Relaxed surfaces of Fe4AlSi3Th4 (P4mm)

Miller indices refer to the conventional cell with roughly a = 5.8 Å, c = 7.0 Å. A slab's termination, or an adsorbate's site, needn't be the most stable one. Unless it was free, the lattice is the bulk crystal's, which may come from another functional.

A (001) slab with N added as an adsorbate (Al2Fe8NSi6Th8), relaxed in RPBE with the first 14 atoms held:
25
Lattice="5.854 0 0 0 5.854 0 0 0 26.7652" pbc="T T F"
Th 0 0 6.631
Th 2.927 2.927 6.62
Si 2.927 0 7.453
Si 0 2.927 7.453
Fe 1.487 1.487 8.612
Fe 4.367 1.487 8.612
Fe 1.487 4.367 8.612
Fe 4.367 4.367 8.612
Al 0 0 9.897
Si 2.927 2.927 9.864
Th 2.927 0 10.767
Th 0 2.927 10.767
Th 0 0 13.515
Th 2.927 2.927 13.498
Si 2.937 0.013 14.431
Si 5.84 2.917 14.431
Fe 1.519 4.335 15.51
Fe 1.495 1.484 15.571
Fe 4.352 1.502 15.57
Fe 4.37 4.359 15.571
Al 5.778 0.076 16.779
Si 2.945 2.909 16.802
Th 0.035 3.155 17.785
Th 2.699 5.819 17.785
N 0.572 5.282 18.469

A (001) slab with N added as an adsorbate (Al2Fe8NSi6Th8), relaxed in RPBE with the first 14 atoms held:
25
Lattice="5.854 0 0 0 5.854 0 0 0 26.7652" pbc="T T F"
Th 0 0 6.631
Th 2.927 2.927 6.62
Si 2.927 0 7.453
Si 0 2.927 7.453
Fe 1.487 1.487 8.612
Fe 4.367 1.487 8.612
Fe 1.487 4.367 8.612
Fe 4.367 4.367 8.612
Al 0 0 9.897
Si 2.927 2.927 9.864
Th 2.927 0 10.767
Th 0 2.927 10.767
Th 0 0 13.515
Th 2.927 2.927 13.498
Si 2.91 0.014 14.435
Si 0.014 2.91 14.435
Fe 4.398 4.398 15.52
Fe 1.485 1.485 15.6
Fe 4.373 1.497 15.585
Fe 1.497 4.373 15.585
Si 2.869 2.869 16.74
Al 0.014 0.014 16.84
Th 5.613 2.938 17.782
Th 2.938 5.613 17.782
N 3.385 3.385 18.403
